Relaxed structures: P-4m2 AlGaAs2(001) [zincblende (100)] on F-43m BeTe(100)

2 cells of AlGaAs2(001) on 2 of BeTe(100), with [110] along [001]; the film is strained by −0.1% and −0.1% in the plane and +0.1% along its normal. The learned potential PET-MAD placed the film on the substrate, for up to three pairs of terminations. DFT then relaxed up to 6 Å on each side of the interface, with the rest of the substrate held and the rest of the film rigid, and the same atoms of each slab alone.

The interface (8 Al, 16 As, 14 Be, 8 Ga and 14 Te atoms), relaxed in r2SCAN+rVV10:
60
Lattice="3.9915 3.9915 0 -3.9915 3.9915 0 0 0 53.76" pbc="T T F"
Te -1.991 3.789 6.977
Te 1.998 4.192 6.98
Be -1.915 5.987 7.223
Be 0.003 0.01 8.442
Be 0.004 3.984 8.445
Te 0.015 1.995 9.901
Te -0.015 5.99 9.892
Be -1.996 1.996 11.298
Be 1.996 1.996 11.298
Te -1.996 3.992 12.709
Te 1.996 3.992 12.709
Be 0 0 14.12
Be 0 3.991 14.12
Te 0 1.996 15.532
Te 0 5.987 15.532
Be -1.996 1.996 16.943
Be 1.996 1.996 16.943
Te -1.996 3.992 18.354
Te 1.996 3.992 18.354
Be 0 3.99 19.763
Be 0 7.981 19.754
Te -0.003 1.987 21.162
Te -0.003 5.992 21.161
Be 1.993 1.993 22.571
Be 1.993 5.984 22.571
Te -1.923 3.988 23.961
Te 1.914 3.989 23.96
Be -0.005 3.989 25.517
Ga 3.986 3.989 25.62
As -0.005 2.12 26.79
As -0.005 5.857 26.791
Al 1.991 1.993 28.217
Al 1.991 5.985 28.217
As -2.011 3.989 29.627
As 2.001 3.989 29.628
Ga -0.005 3.991 31.039
Ga 3.987 3.99 31.052
As -0.004 1.995 32.463
As -0.004 5.986 32.463
Al 1.992 1.995 33.879
Al 1.992 5.986 33.879
As -2 3.991 35.296
As 1.992 3.991 35.296
Ga -0.004 3.991 36.718
Ga 3.987 3.991 36.718
As -0.004 1.995 38.14
As -0.004 5.986 38.14
Al 1.992 1.995 39.557
Al 1.992 5.986 39.557
As -2 3.991 40.973
As 1.992 3.991 40.973
Ga -0.004 3.991 42.395
Ga 3.987 3.991 42.395
As -0.003 2.001 43.806
As -0.003 5.981 43.807
Al 1.992 1.999 45.244
Al 1.993 5.988 45.243
As -2.285 3.994 46.733
As 2.279 3.993 46.74
Ga -0.004 3.997 46.794

The strained slab of P-4m2 AlGaAs2(001) [zincblende (100)] alone (8 Al, 16 As and 8 Ga atoms), relaxed in r2SCAN+rVV10:
32
Lattice="3.9915 3.9915 0 -3.9915 3.9915 0 0 0 33.6" pbc="T T F"
Ga 3.982 3.991 6.666
As -0.009 2.278 6.767
As -0.008 5.705 6.768
Al 1.988 1.995 8.276
Al 1.988 5.986 8.276
As -2.006 3.991 9.71
As 1.993 3.991 9.71
Ga -0.007 3.992 11.124
Ga 3.985 3.992 11.129
As -0.006 1.996 12.545
As -0.006 5.988 12.545
Al 1.99 1.996 13.961
Al 1.99 5.988 13.961
As -2.001 3.992 15.378
As 1.99 3.992 15.378
Ga -0.006 3.992 16.8
Ga 3.986 3.992 16.8
As -0.006 1.996 18.222
As -0.006 5.988 18.222
Al 1.99 1.996 19.639
Al 1.99 5.988 19.639
As -2.001 3.992 21.055
As 1.99 3.992 21.055
Ga -0.006 3.992 22.477
Ga 3.986 3.992 22.477
As -0.005 2.002 23.889
As -0.005 5.983 23.889
Al 1.991 2.001 25.326
Al 1.991 5.989 25.325
As -2.286 3.995 26.815
As 2.277 3.994 26.822
Ga -0.005 3.998 26.876

The interface (8 Al, 16 As, 14 Be, 8 Ga and 14 Te atoms), relaxed in r2SCAN+rVV10:
60
Lattice="3.9915 3.9915 0 -3.9915 3.9915 0 0 0 56" pbc="T T F"
Te -1.99 3.984 7.32
Be -3.439 3.992 9.078
Be -0.546 3.994 9.085
Te 0 1.996 10.331
Te 0.002 5.991 10.333
Be 1.996 2.022 11.755
Be 1.996 5.963 11.756
Te -1.996 3.992 13.158
Te 1.996 3.992 13.158
Be 0 0 14.569
Be 0 3.991 14.569
Te 0 1.996 15.981
Te 0 5.987 15.981
Be -1.996 1.996 17.392
Be 1.996 1.996 17.392
Te -1.996 3.992 18.803
Te 1.996 3.992 18.803
Be 0 0 20.214
Be 0 3.991 20.214
Te 0 1.995 21.631
Te 0 5.987 21.608
Be -1.979 5.985 23.02
Be 1.979 5.984 23.02
Te -1.995 3.989 24.439
Te 1.996 3.988 24.439
Be 0 3.995 25.819
Be 0 7.972 25.819
Ga -0.001 5.983 26.894
Te -0.001 1.992 27.288
As -1.703 5.98 28.734
As 1.7 5.98 28.735
Al -1.999 3.985 30.139
Al 1.993 3.984 30.139
As -0.003 0.009 31.549
As -0.003 3.969 31.549
Ga -0.004 1.989 32.987
Ga -0.004 5.98 32.963
As -2 5.981 34.391
As 1.992 5.981 34.391
Al -2 3.985 35.807
Al 1.992 3.985 35.807
As -0.004 3.985 37.223
As -0.004 7.976 37.223
Ga -0.004 1.989 38.646
Ga -0.004 5.981 38.646
As -2 5.981 40.068
As 1.992 5.981 40.068
Al -2 3.985 41.484
Al 1.992 3.985 41.484
As -0.004 3.985 42.901
As -0.004 7.976 42.901
Ga -0.004 1.989 44.323
Ga -0.004 5.981 44.323
As 1.986 1.99 45.735
As 1.998 5.981 45.734
Al -1.995 3.986 47.172
Al 1.993 3.986 47.171
Ga 0.002 1.989 48.722
As -0.002 4.272 48.668
As -0.001 7.692 48.661
